Relaxed structures: SrTi on amorphous HfSiO4

The learned potential PET-MAD made the oxide and the electrode by melting and quenching. DFT then relaxed the atoms toward forces of 0.1 eV/Å.

A periodic stack of oxide and electrode (Hf19O76Si19Sr17Ti16), relaxed in r2SCAN:
147
Lattice="10.5 0 0 0 10.5 0 0 0 25.5661" pbc="T T T"
Si 0.209 1.777 0.211
O 7.788 7.384 0.177
O 1.674 1.133 0.571
O 7.178 2.804 0.569
O 6.401 9.717 0.582
O 2.285 8.967 0.822
Hf 6.147 1.143 1.149
Si 7.497 8.657 1.124
Hf 0.297 8.3 1.21
O 4.188 7.048 1.363
O 8.96 9.365 1.376
O 9.793 1.657 1.524
O 0.774 6.397 1.521
O 4.188 1.148 1.758
O 6.182 5.37 1.75
Hf 7.407 3.982 2.231
O 3.699 4.502 2.242
O 9.235 4.725 2.212
Si 4.676 5.825 2.227
Hf 2.477 10.436 2.165
O 7.067 8.13 2.627
O 0.615 9.847 2.649
O 7.376 0.744 2.694
Si 10.311 5.813 2.663
O 5.879 2.721 2.856
Hf 9.324 0.364 2.974
Hf 3.953 2.737 3.002
O 9.526 7.252 3
O 3.332 9.251 3.524
O 2.338 1.471 3.711
Si 8.218 7.926 3.744
O 4.804 6.213 3.806
O 0.594 5.411 4.028
O 7.353 4.26 4.403
O 8.733 9.304 4.4
O 9.439 1.559 4.654
O 7.726 6.902 4.89
Sr 6.833 1.723 5.029
O 4.26 2.265 5.06
Si 3.099 8.9 5.068
Si 2.877 1.372 5.276
Si 4.512 6.411 5.358
O 1.734 8.039 5.358
Si 7.28 5.457 5.469
Hf 1.244 6.133 5.699
O 4.321 7.987 5.679
O 3.064 10.361 5.825
O 3.188 5.582 5.871
O 5.77 5.691 6.138
Hf 10.407 2.333 6.155
O 1.943 2.234 6.267
O 0.244 4.361 6.739
O 8.172 5.204 6.805
Sr 9.614 9.204 6.812
O 10.29 6.78 6.978
Sr 3.83 3.689 7.422
Si 9.664 5.344 7.52
O 9.372 5.19 9.065
Sr 7.06 6.028 9.097
Sr 6.607 0.809 9.464
Sr 2.049 0.764 9.997
Sr 9.575 3.541 10.894
Sr 4.489 8.088 11.424
Sr 9.306 9.141 11.535
Sr 4.589 3.74 11.567
Ti 4.293 0.71 13.196
Ti 2.072 9.829 13.175
Sr 1.107 6.218 13.275
Ti 7.525 1.664 13.444
Ti 1.585 2.112 13.524
Ti 6.876 9.748 13.941
Sr 7.229 6.098 14.077
Ti 10.191 0.43 14.256
Ti 9.383 2.985 14.585
Ti 4.238 9.005 14.759
Sr 3.699 4.134 15.32
Ti 9.216 8.517 15.415
Ti 2.735 0.558 15.468
Ti 5.615 0.92 15.49
Ti 1.3 8.871 15.477
Ti 8.341 0.605 16.065
Ti 0.495 2 16.309
Ti 6.683 8.959 16.345
O 7.994 7.169 16.553
Sr 0.171 5.483 17.203
Sr 7.238 3.527 17.33
Ti 10.408 10.021 17.675
Si 7.616 7.106 18.134
O 6.647 8.394 18.391
Sr 3.864 8.834 18.392
O 6.706 5.814 18.46
Sr 2.995 2.323 18.623
O 9.024 6.99 18.988
Hf 9.939 2.02 19.152
Hf 7.397 10.268 19.194
O 3.489 6.531 19.286
O 0.507 8.817 19.375
Hf 5.113 5.183 19.47
O 6.063 3.415 19.565
O 8.681 3.724 19.592
O 5.413 0.098 19.691
O 0.863 6.221 19.676
Si 10.306 7.446 19.881
O 7.874 1.499 20.051
O 1.132 1.89 20.334
Si 2.37 5.924 20.301
Si 7.428 3.045 20.395
O 2.624 4.327 20.37
O 2.993 10.166 20.369
O 8.002 9.064 20.679
Hf 0.957 10.358 20.736
Si 4.341 0.498 20.84
O 3.848 2.029 20.897
O 5.171 5.661 21.32
O 10.02 7.653 21.486
O 2.48 6.553 21.793
O 10.029 0.655 21.944
Hf 2.218 2.936 21.956
O 7.139 3.233 21.953
Si 8.551 8.332 21.986
O 4.955 0.161 22.322
O 7.761 7.04 22.506
O 1.414 9.328 22.548
O 0.419 3.567 22.675
O 3.369 3.936 23.135
Hf 4.307 5.603 23.089
O 8.752 9.33 23.248
Si 9.263 0.383 23.314
O 2.771 1.283 23.321
Hf 1.349 7.338 23.382
Si 4.32 0.786 23.684
O 8.078 1.334 23.769
Hf 7.013 2.984 23.902
Si 10.238 4.289 23.964
O 0.175 5.825 24.041
O 8.553 4.428 24.104
O 5.923 4.745 24.071
O 5.426 7.239 24.067
Hf 7.252 6.286 24.201
O 2.923 6.485 24.365
Hf 1.821 10.05 24.387
O 5.367 1.721 24.511
O 10.362 0.644 24.564
O 3.934 10.053 24.685
O 0.346 8.47 24.848
O 0.158 3.281 25.213
Hf 3.921 8 25.199

A periodic stack of oxide and electrode (Hf19O76Si19Sr17Ti16), relaxed in r2SCAN:
147
Lattice="10.5 0 0 0 10.5 0 0 0 25.617" pbc="T T T"
O 1.075 4.699 0.226
O 3.587 5.545 0.204
O 1.65 7.796 0.18
O 2.188 0.194 0.295
O 4.789 0.955 0.28
O 8.576 1.071 0.344
O 3.132 2.917 0.515
Si 2.548 4.474 0.776
Hf 5.461 9.532 0.9
O 7.166 8.651 1.025
Hf 0.874 9.451 1.043
O 9.75 3.187 1.369
O 8.574 5.218 1.522
Si 9.378 1.663 1.632
Hf 8.383 7.213 1.679
Hf 4.541 2.26 1.89
O 0.169 0.773 2.034
O 5.493 3.938 2.115
O 5.972 0.782 2.399
O 2.676 4.418 2.412
O 4.505 8.681 2.403
O 9.723 8.689 2.55
O 6.602 6.489 2.686
O 8.384 1.716 2.957
O 2.182 9.792 3.067
Hf 9.277 4.316 3.243
Si 6.155 5.003 3.152
O 3.457 1.827 3.522
Si 7.101 0.889 3.553
O 0.623 5.494 3.64
Si 3.541 9.079 3.622
O 0.792 2.957 3.738
Si 1.719 4.311 3.699
Hf 1.303 0.968 3.9
O 7.349 4.17 3.851
O 7.684 9.889 3.872
Si 9.247 9.31 4.017
O 5.114 5.357 4.412
O 3.155 7.724 4.46
O 4.519 9.931 4.623
O 10.236 10.444 4.58
Sr 6.247 7.861 4.773
O 6.413 1.547 4.869
O 2.644 4.37 5.009
O 8.95 8.127 5.083
Hf 9.955 6.38 5.218
Hf 4.396 1.34 5.345
O 9.409 4.504 5.338
Si 4.094 4.809 5.569
O 2.277 0.695 5.657
Si 2.755 7.413 6.022
O 4.698 3.434 6.218
O 1.252 6.84 6.203
Sr 7.452 3.654 6.339
O 3.804 6.18 6.459
O 2.987 8.777 6.863
O 4.152 0.687 7.211
Si 2.608 10.41 7.229
Sr 0.917 5.804 8.655
Sr 4.329 2.531 8.877
Sr 10.364 1.358 8.983
Sr 2.496 9.741 10.824
Ti 7.024 0.895 11.014
Sr 8.579 8.165 10.953
Sr 7.927 4.054 11.19
Ti 5.696 9.702 12.025
Ti 4.671 1.786 12.134
Sr 4.612 6.165 12.114
Sr 1.549 3.443 12.311
Sr 9.77 0.612 13.521
Ti 6.421 1.38 13.786
Ti 4.308 10.049 14.034
Sr 0.974 7.172 14.152
Ti 7.758 6.42 14.314
Ti 6.966 9.315 14.411
Ti 6.037 4.145 14.49
Ti 8.686 3.958 14.612
Ti 3.928 2.27 14.816
Ti 5.629 7.068 15.167
Ti 4.173 5.156 15.986
Ti 5.468 0.394 16.215
Ti 7.543 2.291 16.185
Sr 0.761 4.031 16.813
Ti 7.059 5.009 16.759
Sr 1.747 0.306 16.893
Ti 5.109 2.997 17.117
Sr 8.683 8.404 17.321
Sr 4.222 7.897 18.235
O 0.215 9.574 18.623
O 0.154 1.672 18.682
O 7.648 5.503 18.913
O 10.055 4.218 19.14
O 9.838 6.955 19.083
O 4.66 3.037 19.279
Sr 6.455 1.047 19.424
O 1.95 3.128 19.506
Si 9.133 5.563 19.538
Hf 5.79 4.812 19.565
Si 10.359 0.362 19.686
Si 0.352 2.974 19.884
O 8.838 10.28 20.109
Si 3.358 2.651 20.181
O 4.538 6.238 20.182
Hf 0.557 8.191 20.226
O 2.577 8.423 20.245
O 3.382 1.088 20.571
O 0.924 10.241 20.844
O 10.175 1.816 20.895
O 1.216 6.332 21.123
O 9.185 5.546 21.168
O 6.516 4.322 21.376
O 3.504 3.615 21.474
O 0.565 3.813 21.603
Hf 3.254 6.945 21.58
O 6.738 0.493 21.718
O 7.164 8.096 21.751
Hf 2.85 10.035 21.775
Si 0.127 5.374 21.913
Hf 8.423 9.621 21.944
O 10.018 8.356 22.036
O 4.54 8.669 21.96
Si 5.904 8.216 22.747
Hf 0.428 2.002 22.812
Si 3.31 3.963 23.034
O 2.154 8.201 23.015
O 2.954 5.54 23.108
Si 6.052 0.548 23.166
O 1.812 0.58 23.187
O 9.217 0.594 23.223
O 4.436 0.686 23.174
Hf 6.301 4.818 23.241
O 5.581 6.738 23.369
O 10.475 5.725 23.47
O 2.162 2.984 23.662
O 6.446 9.503 23.714
O 4.726 3.685 23.772
O 6.944 1.624 24.045
Hf 0.275 7.814 24.105
O 9.629 2.761 24.226
Si 8.539 1.516 24.406
O 7.823 4.644 24.362
Hf 3.143 1.339 24.722
Hf 3.219 7.147 24.683
O 10.254 9.479 25.095
O 4.421 8.601 25.161
Hf 9.584 4.783 25.408
O 9.485 6.878 25.559

A periodic stack of oxide and electrode (Hf19O76Si19Sr17Ti16), relaxed in r2SCAN:
147
Lattice="10.5 0 0 0 10.5 0 0 0 26.3362" pbc="T T T"
O 8.962 4.69 0.131
Hf 0.902 1.671 0.176
Hf 8.184 2.784 0.174
O 3.012 5.715 0.194
O 1.482 10.157 0.18
Si 7.351 10.006 0.347
O 3.843 3 0.635
O 5.74 9.928 0.684
Hf 9.81 6.506 1.04
O 0.907 7.711 1.148
O 9.706 1.792 1.211
O 5.398 7.29 1.227
O 3.426 8.935 1.232
Si 1.776 9.037 1.341
Si 5.02 8.824 1.622
Hf 4.194 5.833 1.702
O 8.166 10.149 1.748
O 1.924 1.807 1.804
O 8.421 7.414 2
Si 3.396 2.367 2.093
O 5.453 4.406 2.137
O 7.555 2.758 2.157
O 4.469 1.306 2.586
O 10.451 5.394 2.624
O 1.51 9.543 2.857
Si 6.58 3.741 3.043
O 5.651 9.101 3.108
Hf 8.812 1.405 3.252
O 3.157 3.539 3.255
O 3.392 6.677 3.295
Hf 7.794 8.673 3.368
O 7.481 4.992 3.53
O 7.514 0.147 4.091
O 0.057 0.821 4.129
Si 0.542 9.781 4.104
Hf 5.46 0.646 4.191
O 6.052 2.786 4.242
Si 0.197 5.371 4.181
O 9.711 8.858 4.182
O 0.956 3.997 4.666
O 1.183 6.582 4.747
Si 2.579 3.684 4.773
Si 2.818 6.556 4.774
O 8.605 2.549 4.864
Si 7.771 5.718 4.933
O 7.488 7.311 4.883
O 3.857 10.186 4.944
O 9.415 5.614 5.164
O 3.258 5.081 5.384
O 1.361 9.417 5.499
O 2.619 2.487 5.838
O 3.325 7.685 5.826
Si 2.967 9.308 5.929
O 6.986 4.927 6.093
O 6.085 0.962 6.222
Hf 7.003 2.796 6.257
Sr 0.041 2.148 6.364
Sr 9.95 7.777 6.496
Hf 4.187 1.486 6.773
O 5.2 3.169 7.191
O 3.231 9.986 7.354
Sr 4.981 5.52 7.472
Sr 2.925 9.452 9.663
Sr 2.973 3.214 10.64
Sr 9.117 3.941 10.678
Sr 9.552 8.375 10.911
Sr 5.675 6.757 11.696
Ti 1.771 6.215 11.924
Sr 5.746 1.246 13.276
Sr 1.419 0.308 13.464
Ti 9.645 5.709 13.616
Ti 1.315 4.215 13.833
Ti 3.833 4.718 13.81
Ti 6.951 4.35 13.989
Ti 9.169 2.985 14.057
Ti 1.741 6.925 14.074
Sr 8.616 8.781 14.847
Ti 3.025 2.658 15.421
Sr 4.856 7.609 15.501
Ti 7.608 2.478 15.951
Ti 8.555 4.935 16.033
Ti 2.666 5.096 16.152
Ti 0.363 3.296 16.265
Ti 5.355 4.213 16.254
Ti 0.469 6.429 16.443
Sr 4.824 0.634 17.638
Sr 0.875 10.474 17.608
Ti 2.369 3.253 18.157
Ti 10.485 4.637 18.514
Sr 8.415 7.389 18.564
Si 1.17 7.067 18.763
O 2.632 1.468 18.985
Sr 7.282 3.412 19.294
Sr 4.398 6.309 19.53
O 0.099 8.106 19.73
O 1.364 3.975 19.842
O 9.057 5.003 19.846
O 2.062 6.598 20.196
O 4.143 10.425 20.158
O 1.376 10.214 20.332
Si 2.684 0.69 20.383
O 6.691 9.612 20.612
Si 0.341 9.106 20.986
O 8.108 7.452 21.056
Si 5.161 9.693 21.21
O 9.338 9.75 21.198
O 6.635 4.928 21.302
O 3.805 4.742 21.457
Hf 1.79 5.052 21.461
O 4.551 8.215 21.474
Si 7.938 8.998 21.508
Hf 8.529 5.565 21.661
O 2.684 1.468 21.799
O 0.931 8.54 22.36
O 5.22 0.1 22.521
O 10.484 5.878 22.527
O 9.094 3.73 22.649
O 0.199 1.549 22.68
Hf 5.283 4.579 22.736
O 8.163 1.165 22.863
Si 1.734 1.933 23.04
O 6.038 2.78 23.076
O 1.787 3.559 23.13
O 7.47 8.987 23.064
Si 9.307 2.208 23.171
O 2.519 6.187 23.329
Hf 3.805 7.841 23.342
O 7.987 5.998 23.739
O 5.331 6.416 23.682
Hf 6.401 1.026 23.756
Hf 0.812 7.272 23.981
Hf 6.87 7.653 24.385
O 2.077 1.193 24.47
Hf 9.626 4.88 24.514
O 4.203 3.905 24.56
O 5.073 8.787 24.675
O 9.399 2.6 24.795
O 2.336 8.307 24.798
Hf 2.315 4.735 24.979
O 4.762 1.31 25.115
Hf 3.379 10.099 25.089
O 9.831 6.903 25.307
O 7.523 0.825 25.722
Si 4.813 2.852 25.662
O 6.342 3.264 25.939
O 1.08 3.535 25.877
O 7.687 8.651 25.876

A periodic stack of oxide and electrode (Hf19O76Si19Sr17Ti16), relaxed in r2SCAN:
147
Lattice="10.5 0 0 0 10.5 0 0 0 25.5567" pbc="T T T"
O 5.56 5.598 0.095
Hf 3.577 5.431 0.177
Si 6.181 7.055 0.187
O 9.023 1.964 0.395
Si 0.133 1.914 0.46
Hf 4.601 2.005 0.507
O 9.465 6.6 0.613
O 0.671 0.396 0.695
O 3.729 10.407 0.765
O 6.456 2.275 1.087
O 1.641 5.134 1.227
Hf 0.712 6.876 1.314
Si 7.977 2.665 1.422
O 8.273 4.229 1.475
O 9.755 8.975 1.575
O 6.836 7.287 1.714
O 0.626 2.649 1.826
O 1.803 8.93 1.959
Si 0.466 9.94 1.97
O 3.602 2.29 2.129
Si 3.365 9.581 2.143
O 3.894 5.457 2.231
Hf 8.393 6.006 2.365
O 4.369 8.374 2.411
Hf 2.354 3.668 2.601
O 8.433 1.871 2.877
O 6.863 10.106 3.007
O 10.242 6.577 3.069
O 0.378 0.176 3.418
O 3.327 0.007 3.463
Hf 5.981 8.353 3.578
O 0.507 4.36 3.732
Si 7.505 0.833 3.821
Si 3.817 5.851 3.805
Hf 10.49 2.462 3.944
O 7.794 4.859 3.911
O 7.879 7.554 4.085
O 2.428 6.662 4.151
O 3.476 4.326 4.364
O 5.11 6.564 4.458
O 6.524 1.724 4.686
O 8.632 0.187 4.9
Hf 0.743 5.938 4.9
Si 3.784 10.333 5.037
O 5.075 9.361 5.069
O 10.346 8.067 5.329
Si 8.202 4.493 5.397
Si 8.773 7.582 5.43
Hf 0.595 10.105 5.432
O 9.29 3.3 5.509
O 0.925 1.648 5.619
O 4.023 1.307 5.725
Hf 2.612 3.021 5.805
O 2.449 9.686 5.751
O 9.005 5.979 5.889
O 1.406 4.616 6.223
O 6.947 4.146 6.367
Hf 5.827 2.337 6.481
O 8.001 8.606 6.457
Si 8.339 10.238 6.489
O 4.341 3.633 6.873
Sr 5.255 5.91 6.906
O 9.865 10.402 7.05
O 7.261 0.676 7.2
Sr 10.266 2.534 7.759
Sr 3.836 3.283 9.32
Sr 6.98 0.648 9.67
Sr 0.972 6.568 9.9
Sr 2.793 10.204 11.354
Sr 8.229 5.036 12.018
Sr 1.341 3.163 12.508
Sr 3.99 6.219 12.508
Ti 10.071 8.734 12.59
Ti 9.52 0.496 13.18
Sr 6.582 9 13.247
Sr 5.8 2.417 13.361
Ti 0.508 6.623 13.642
Ti 1.984 8.63 14.159
Ti 8.446 6.822 14.779
Ti 1.397 0.699 14.899
Ti 10.287 4.685 14.97
Ti 9.413 2.013 15.134
Ti 3.811 10.321 15.181
Ti 9.948 9.344 15.269
Ti 5.77 5.72 15.427
Ti 7.765 4.347 15.639
Ti 2.553 6.187 15.623
Ti 4.348 8.055 15.685
Ti 0.119 6.984 16.451
Sr 3.798 2.961 16.656
Ti 1.841 9.035 16.729
Sr 7.197 0.336 16.755
Si 10.465 0.66 17.034
Sr 10.356 3.575 18.247
Sr 7.708 7.331 18.158
O 10.127 7.279 18.391
O 0.021 1.058 18.806
O 8.031 9.654 18.858
Sr 3.489 5.743 19.046
Sr 3.986 10.094 18.955
O 1.639 9.066 19.063
O 6.339 1.081 19.228
O 4.535 2.979 19.203
Si 0.682 7.779 19.487
O 1.808 3.844 19.899
Si 7.154 10.321 19.977
Si 5.845 2.445 20.05
O 1.41 6.508 20.157
O 7.066 3.451 20.349
O 5.901 9.226 20.295
Hf 0.722 0.146 20.35
O 2.523 0.93 20.398
O 10.415 8.636 20.751
Hf 3.202 2.785 20.92
O 3.987 4.726 21.325
O 7.662 0.333 21.41
O 5.134 1.922 21.443
Hf 0.709 4.871 21.364
O 5.016 7.139 21.508
Si 6.076 8.366 21.693
O 7.622 7.975 21.813
O 9.258 5.78 21.931
Hf 7.94 4.137 22.026
O 0.312 0.977 22.152
Si 4.813 5.693 22.294
Hf 9.54 7.669 22.314
O 1.902 3.134 22.441
O 9.97 3.488 22.481
O 6.276 5.165 22.661
O 1.054 6.67 22.762
O 5.591 9.378 22.871
Si 0.541 2.359 22.955
Hf 6.749 0.884 23.154
O 7.5 2.647 23.232
O 2.794 8.709 23.346
O 3.679 6.12 23.515
Si 2.322 7.179 23.602
O 9.922 8.588 23.999
O 4.949 0.966 24.274
Hf 4.25 9.552 24.398
O 0.71 2.309 24.571
O 7.673 10.344 24.577
O 7.354 7.455 24.727
O 2.128 7.015 25.222
O 3.711 3.569 25.263
O 4.953 8.076 25.415
Hf 8.627 8.82 25.363

A periodic stack of oxide and electrode (Hf19O76Si19Sr17Ti16), relaxed in r2SCAN:
147
Lattice="10.5 0 0 0 10.5 0 0 0 26.2223" pbc="T T T"
O 1.369 9.954 -0.001
Hf 7.875 6.432 0.182
O 4.092 8.371 0.204
O 9.509 2.726 0.44
O 6.613 4.929 0.477
Si 5.36 3.98 0.768
O 3.978 4.875 1.104
O 8.973 0.024 1.333
O 5.876 9.88 1.49
Hf 0.48 6.811 1.561
Si 1.598 10.111 1.627
O 2.626 6.801 1.703
Si 4.476 9.12 1.674
O 9.245 5.807 1.849
O 7.189 7.403 1.874
O 3.168 10.029 1.973
O 5.545 3.042 2.06
O 0.72 8.809 2.142
O 0.997 0.998 2.244
Hf 9.572 1.815 2.208
O 1.507 4.661 2.423
Si 2.969 5.351 2.355
Hf 7.576 9.347 2.395
O 4.613 8.111 2.934
O 7.738 1.923 3.089
Si 6.542 2.988 3.328
Hf 7.994 6.306 3.532
O 0.698 6.754 3.635
O 7.056 4.461 3.71
O 8.849 8.179 3.653
O 10.371 2.86 3.836
O 3.685 5.286 3.793
Hf 0.473 4.774 4.265
Hf 0.235 8.662 4.29
O 1.748 9.94 4.362
Hf 1.024 1.2 4.606
O 5.726 2.33 4.601
O 2.565 2.491 4.846
Hf 5.228 8.228 4.776
O 9.271 5.507 4.974
O 6.626 6.884 4.953
Sr 7.441 0.582 5.405
Si 3.375 5.626 5.394
O 1.798 5.289 5.714
O 3.791 7.131 5.702
Hf 4.204 2.623 5.809
O 4.336 4.564 6.202
O 5.12 9.738 6.151
O 0.341 8.571 6.321
O 0.567 0.774 6.543
Sr 7.059 4.956 6.46
O 4.113 1.357 7.32
O 2.621 9.644 7.307
Si 0.912 9.803 7.367
Si 4.155 10.197 7.39
Sr 0.182 6.43 7.547
Sr 9.874 1.885 8.495
O 4.729 9.846 8.857
Sr 5.352 1.82 9.618
Sr 2.547 9.235 10.055
Sr 6.454 8.726 10.255
Sr 2.097 4.416 10.859
Sr 7.833 4.856 11.66
Sr 10.025 1.044 12.604
Ti 3.305 1.34 12.617
Ti 4.554 6.497 12.904
Ti 4.669 3.695 12.953
Ti 6.123 1.044 13.079
Ti 4.34 9.392 13.139
Sr 1.114 7.399 13.607
Ti 6.6 8.137 13.994
Ti 2.087 3.021 14.076
Ti 7.034 2.653 14.315
Ti 2.683 0.222 14.968
Ti 5.979 5.376 14.973
Ti 4.457 2.318 15.077
Ti 3.309 5.066 15.167
Ti 4.276 7.755 15.261
Ti 5.585 10.199 15.52
Sr 9.202 4.785 16.088
Sr 9.098 10.222 16.157
Ti 6.633 7.645 16.69
Ti 4.721 5.926 17.391
Sr 2.095 2.726 17.558
Sr 1.641 7.117 17.927
Sr 6.339 2.716 17.952
O 8.215 7.522 18.192
O 10.133 9.429 18.584
O 8.354 4.405 18.742
Sr 4.607 9.424 18.783
O 5.413 4.764 19.111
Hf 7.001 5.977 19.122
Si 9.165 8.287 19.245
O 1.44 1.24 19.691
O 3.076 3.243 19.922
Hf 10.116 0.516 19.957
O 9.168 2.219 20.017
O 10.095 7.165 19.951
Hf 3.665 5.226 20.119
Si 8.892 3.799 20.166
O 1.815 6.046 20.299
O 8.433 9.251 20.382
Si 2.569 1.91 20.687
O 10.176 4.618 20.689
O 3.776 0.821 20.845
O 7.155 7.079 20.762
Si 0.347 6.081 20.948
O 5.849 9.463 20.937
O 7.658 4.031 21.21
Si 7.164 8.588 21.263
O 4.548 6.122 21.698
O 10.465 0.018 21.78
O 6.564 1.76 21.868
O 1.882 2.238 22.124
Hf 5.172 0.448 22.21
Si 6.951 3.23 22.457
O 0.256 6.508 22.493
O 2.996 4.455 22.741
O 7.445 8.729 22.84
O 5.661 4.087 22.903
Si 4.464 5.178 23
Si 1.992 3.325 23.327
Si 0.443 10.364 23.3
O 2.057 10.302 23.432
O 4.458 1.613 23.589
O 7.965 3.075 23.7
O 0.521 3.854 23.679
O 10.345 8.944 23.947
O 5.19 9.488 23.92
Si 6.718 8.9 24.3
O 10.211 0.888 24.363
Hf 0.255 6.969 24.422
O 4.381 5.797 24.487
O 2.255 7.754 24.562
O 2.563 2.841 24.769
Hf 9.483 3.488 24.835
Hf 3.145 9.662 24.939
Si 3.974 2.08 25.043
O 9.196 5.487 25.038
O 6.806 7.513 25.121
O 7.692 9.936 25.082
O 5.031 3.086 25.714
Hf 9.555 9.942 25.705
O 3.748 0.762 25.908
Hf 3.218 6.581 25.87
O 1.238 5.983 25.976
O 9.711 7.818 26.185

A periodic stack of oxide and electrode (Hf19O76Si19Sr17Ti16), relaxed in r2SCAN:
147
Lattice="10.5 0 0 0 10.5 0 0 0 25.3715" pbc="T T T"
O 5.191 3.667 0.036
O 3.067 8.349 0.145
Si 2.827 9.948 0.145
O 7.073 5.41 0.175
Si 6.801 3.819 0.292
Si 6.272 6.826 0.265
O 0.15 6.649 0.57
Si 10.285 0.122 0.668
O 7.238 7.982 0.732
O 6.655 0.262 0.861
Si 3.43 6.926 0.874
O 1.432 10.353 0.964
O 3.925 0.184 1.1
O 2.957 3.542 1.325
O 4.996 6.845 1.305
O 9.498 9.434 1.344
O 10.216 1.441 1.638
O 0.038 4.103 1.579
O 7.498 3.321 1.653
Si 5.363 0.367 1.88
O 2.479 6.678 2.147
Hf 7.747 9.204 2.202
Hf 0.411 5.819 2.431
Hf 9.202 3.109 2.6
O 5.379 1.75 2.675
Hf 1.423 1.063 2.866
Si 3.038 3.805 2.918
O 5.663 9.615 2.909
O 8.129 0.384 3.401
O 1.817 4.673 3.524
O 8.125 7.79 3.51
O 2.89 2.296 3.574
O 4.313 4.536 3.562
O 9.386 4.929 3.665
O 1.329 10.095 3.969
O 0.186 2.036 4.122
Hf 3.135 6.382 4.241
O 0.899 6.857 4.364
O 3.209 8.392 4.386
O 8.229 2.782 4.481
Hf 4.84 2.014 4.577
O 5.175 6.887 4.695
Si 7.943 1.184 4.761
Hf 5.1 8.917 4.933
O 3.948 0.343 5.027
Si 7.994 7.67 5.101
O 6.484 1.11 5.457
Hf 8.912 4.502 5.622
O 7.601 6.159 5.592
Si 10.479 1.682 5.742
O 6.989 8.765 5.745
Hf 2.323 9.726 5.715
O 9.429 8.06 5.8
O 9.104 0.763 5.88
Hf 5.629 5.277 5.905
Si 0.317 7.158 5.855
O 4.752 3.348 6.07
O 3.243 5.718 6.083
O 1.252 0.951 6.435
O 10.271 3.132 6.426
O 10.338 5.781 6.599
O 1.383 8.127 6.63
Sr 2.307 3.718 6.902
Sr 6.412 2.42 7.722
Sr 8.313 9.345 7.851
Sr 3.405 7.28 8.126
Sr 1.365 0.807 9.423
Sr 9.892 5.32 9.384
Ti 8.631 2.064 10.793
Sr 4.858 4.17 10.825
Sr 5.365 0.114 10.979
Ti 9.025 10.185 11.264
Ti 0.345 8.134 11.459
Ti 1.411 3.764 11.789
Ti 2.628 6.864 11.799
Sr 7.496 7.257 12.27
Ti 2.06 9.878 12.503
Ti 0.217 1.387 12.603
Ti 9.183 3.802 12.613
Ti 0.377 5.86 12.946
Ti 8.175 1.224 13.23
Ti 2.908 2.11 13.48
Ti 2.854 5.02 13.739
Ti 9.947 9.41 13.672
Ti 1.633 7.877 14.07
Ti 0.783 3.406 14.489
Sr 6.217 3.952 14.537
Ti 1.546 0.285 14.868
Sr 4.884 9.495 14.874
Sr 9.569 6.461 16.152
Sr 9.066 1.212 16.465
Sr 3.319 2.518 16.83
Sr 3.013 6.386 17.215
O 9.422 4.634 18.365
O 10.06 1.605 18.738
Hf 0.541 3.47 18.786
O 8.875 7.241 18.835
Sr 1.538 10.157 18.998
O 2.292 2.093 19.061
Si 8.596 5.617 19.325
Sr 6.445 8.769 19.403
O 7.012 5.444 19.453
O 4.07 3.984 19.791
O 7.869 0.72 19.91
Si 9.354 1.392 20.194
Si 2.996 2.902 20.286
Si 9.669 7.515 20.3
O 0.691 7.968 20.257
O 6.152 2.653 20.498
O 9.43 5.927 20.735
O 1.641 3.785 20.75
Hf 5.761 4.593 20.756
O 9.241 2.871 20.864
O 10.234 0.337 21.036
Si 6.731 1.267 20.972
O 5.641 0.063 21.062
O 8.706 8.503 21.157
O 3.443 1.933 21.513
O 2.178 9.943 21.558
O 6.471 7.698 21.83
Hf 2.103 7.832 21.804
O 4.639 5.823 21.972
O 7.157 4.543 22.218
Hf 3.985 0.147 22.288
O 7.561 1.52 22.382
O 3.996 8.358 22.528
Si 7.875 8.191 22.556
Hf 8.57 3.423 22.734
O 1.565 6.1 22.749
Si 5.143 7.179 22.657
Hf 0.64 0.162 22.83
Hf 1.399 3.922 22.79
O 0.522 2.164 22.926
O 0.607 8.486 23.137
O 8.615 7.086 23.43
O 7.601 9.508 23.407
O 10.084 4.628 23.483
O 5.209 0.638 23.78
O 2.566 0.031 24.027
O 2.872 3.489 24.023
Hf 10.447 6.672 24.02
Hf 7.042 0.684 24.236
O 5.615 7.104 24.182
O 9.905 0.329 24.508
O 7.547 2.841 24.533
O 3.281 5.688 25.201
Si 3.62 4.09 25.306
